Relaxed structures: Fm-3m Ni(110) on Pnma SrY2O4(100)

5 cells of Ni(110) on 1 of SrY2O4(100), with [001] along [010]; the film is strained by −1.9% and −3.1% in the plane and +2.7% along its normal. The learned potential PET-MAD placed the film on the substrate, for up to three pairs of terminations. DFT then relaxed up to 6 Å on each side of the interface, with the rest of the substrate held and the rest of the film rigid, and the same atoms of each slab alone.

The interface (50 Ni, 32 O, 8 Sr and 16 Y atoms), relaxed in r2SCAN+rVV10:
106
Lattice="3.4038 0 0 0 11.8885 0 0 0 46.08" pbc="T T F"
Sr 2.556 1.918 6.883
O 0.852 3.631 7.121
O 0.85 0.224 7.787
Y 2.552 4.655 8.341
O 2.553 6.804 8.498
Y 2.554 10.604 8.505
O 0.852 9.457 9.122
O 2.553 2.528 9.319
Y 0.852 7.282 9.782
O 0.851 4.969 9.915
Y 0.852 1.358 9.977
O 2.551 11.655 10.392
O 2.553 8.057 11.297
Sr 2.554 4.231 11.663
Sr 0.851 10.018 11.672
O 0.851 2.064 12.06
O 0.851 5.712 12.911
Y 2.553 1.329 13.401
Y 2.553 7.259 13.407
O 2.553 10.966 13.429
O 0.851 8.517 14.031
O 2.553 3.371 14.328
O 0.851 0.922 14.931
Y 0.851 4.63 14.952
Y 0.851 10.559 14.958
O 2.553 6.177 15.448
O 2.553 9.801 16.302
Sr 2.553 1.783 16.71
Sr 0.851 7.727 16.665
O 0.851 3.857 17.073
O 0.851 0.233 17.926
Y 2.553 4.615 18.416
O 2.553 6.867 18.444
Y 2.553 10.574 18.422
O 0.851 9.315 19.046
O 2.553 2.573 19.344
O 0.851 5.022 19.946
Y 0.851 1.315 19.967
Y 0.851 7.273 19.973
O 2.553 11.656 20.463
O 2.553 8.001 21.299
Sr 2.553 4.108 21.726
Sr 0.851 10.159 21.713
O 0.853 2.135 22.081
O 0.852 5.71 23.065
Y 2.553 7.221 23.32
O 2.556 11.018 23.517
Y 2.557 1.427 23.572
O 0.852 8.573 23.889
O 2.554 3.549 24.252
O 0.857 0.982 24.9
Y 0.854 10.749 25
Y 0.853 4.536 25.097
O 2.553 6.165 25.603
Sr 0.851 7.831 26.152
O 2.557 9.75 26.326
Ni 2.543 1.423 27.845
Ni 2.551 6.13 27.827
Ni 2.552 3.768 27.929
Ni 2.551 10.929 27.89
Ni 2.55 8.649 28.134
Ni 0.85 0.247 29.079
Ni 0.849 2.607 29.059
Ni 0.847 4.972 29.07
Ni 0.849 7.353 29.154
Ni 0.849 9.788 29.248
Ni 2.543 1.437 30.343
Ni 2.55 6.164 30.326
Ni 2.554 3.8 30.378
Ni 2.551 8.55 30.446
Ni 2.551 10.97 30.387
Ni 0.847 0.247 31.629
Ni 0.847 2.618 31.613
Ni 0.849 4.996 31.615
Ni 0.848 7.364 31.655
Ni 0.848 9.756 31.676
Ni 2.551 1.435 32.868
Ni 2.55 3.806 32.874
Ni 2.55 6.178 32.87
Ni 2.55 8.559 32.905
Ni 2.55 10.95 32.888
Ni 0.848 0.242 34.125
Ni 0.848 2.619 34.125
Ni 0.848 4.997 34.125
Ni 0.848 7.375 34.125
Ni 0.848 9.752 34.125
Ni 2.55 1.43 35.385
Ni 2.55 3.808 35.385
Ni 2.55 6.186 35.385
Ni 2.55 8.563 35.385
Ni 2.55 10.941 35.385
Ni 0.848 0.242 36.645
Ni 0.848 2.619 36.645
Ni 0.848 4.997 36.645
Ni 0.848 7.375 36.645
Ni 0.848 9.752 36.645
Ni 2.55 1.43 37.904
Ni 2.55 3.808 37.904
Ni 2.55 6.186 37.904
Ni 2.55 8.563 37.904
Ni 2.55 10.941 37.904
Ni 0.848 0.242 39.164
Ni 0.848 2.619 39.164
Ni 0.848 4.997 39.164
Ni 0.848 7.375 39.164
Ni 0.848 9.752 39.164

The slab of Pnma SrY2O4(100) alone (32 O, 8 Sr and 16 Y atoms), relaxed in r2SCAN+rVV10:
56
Lattice="3.4038 0 0 0 11.8885 0 0 0 33.6" pbc="T T F"
Sr 2.556 1.918 6.999
O 0.852 3.631 7.238
O 0.85 0.224 7.903
Y 2.552 4.655 8.458
O 2.553 6.804 8.615
Y 2.554 10.604 8.622
O 0.852 9.457 9.238
O 2.553 2.528 9.435
Y 0.852 7.282 9.898
O 0.851 4.969 10.031
Y 0.852 1.358 10.093
O 2.551 11.655 10.508
O 2.553 8.057 11.414
Sr 2.554 4.231 11.78
Sr 0.851 10.018 11.788
O 0.851 2.064 12.177
O 0.851 5.712 13.027
Y 2.553 1.329 13.518
Y 2.553 7.259 13.524
O 2.553 10.966 13.545
O 0.851 8.517 14.147
O 2.553 3.371 14.445
O 0.851 0.922 15.047
Y 0.851 4.63 15.068
Y 0.851 10.559 15.074
O 2.553 6.177 15.565
O 2.553 9.801 16.418
Sr 2.553 1.783 16.826
Sr 0.851 7.727 16.781
O 0.851 3.857 17.189
O 0.851 0.233 18.043
Y 2.553 4.615 18.533
Y 2.553 10.574 18.539
O 2.553 6.867 18.56
O 0.851 9.315 19.162
O 2.553 2.573 19.46
Y 0.851 1.315 20.084
O 0.851 5.022 20.062
Y 0.851 7.273 20.09
O 2.553 11.656 20.58
O 2.553 8.017 21.439
Sr 2.553 4.065 21.802
Sr 0.85 10.17 21.811
O 0.851 2.113 22.201
O 0.851 5.707 23.099
Y 2.552 7.289 23.502
O 2.553 10.91 23.581
Y 2.553 1.334 23.713
O 0.851 8.454 24.187
O 2.553 3.507 24.379
O 0.851 0.859 25.006
Y 0.851 4.654 24.975
Y 0.852 10.599 25.14
O 2.552 6.159 25.714
O 2.552 9.59 26.38
Sr 0.85 7.859 26.576

The strained slab of Fm-3m Ni(110) alone (50 Ni atoms), relaxed in r2SCAN+rVV10:
50
Lattice="3.4038 0 0 0 11.8885 0 0 0 25.6" pbc="T T F"
Ni 2.551 1.433 7.218
Ni 2.551 3.811 7.218
Ni 2.551 6.189 7.218
Ni 2.551 8.567 7.218
Ni 2.551 10.944 7.218
Ni 0.849 0.244 8.389
Ni 0.849 2.622 8.389
Ni 0.849 5 8.389
Ni 0.849 7.378 8.389
Ni 0.849 9.755 8.389
Ni 2.551 1.433 9.682
Ni 2.551 3.811 9.682
Ni 2.551 6.189 9.682
Ni 2.551 8.566 9.682
Ni 2.551 10.944 9.682
Ni 0.849 0.244 10.931
Ni 0.849 2.622 10.931
Ni 0.849 5 10.931
Ni 0.849 7.378 10.931
Ni 0.849 9.755 10.931
Ni 2.551 1.433 12.18
Ni 2.551 3.811 12.18
Ni 2.551 6.189 12.18
Ni 2.551 8.566 12.18
Ni 2.551 10.944 12.18
Ni 0.849 0.245 13.43
Ni 0.849 2.622 13.43
Ni 0.849 5 13.43
Ni 0.849 7.378 13.43
Ni 0.849 9.755 13.43
Ni 2.551 1.433 14.69
Ni 2.551 3.811 14.69
Ni 2.551 6.189 14.69
Ni 2.551 8.566 14.69
Ni 2.551 10.944 14.69
Ni 0.849 0.245 15.95
Ni 0.849 2.622 15.95
Ni 0.849 5 15.95
Ni 0.849 7.378 15.95
Ni 0.849 9.755 15.95
Ni 2.551 1.433 17.209
Ni 2.551 3.811 17.209
Ni 2.551 6.189 17.209
Ni 2.551 8.566 17.209
Ni 2.551 10.944 17.209
Ni 0.849 0.245 18.469
Ni 0.849 2.622 18.469
Ni 0.849 5 18.469
Ni 0.849 7.378 18.469
Ni 0.849 9.755 18.469
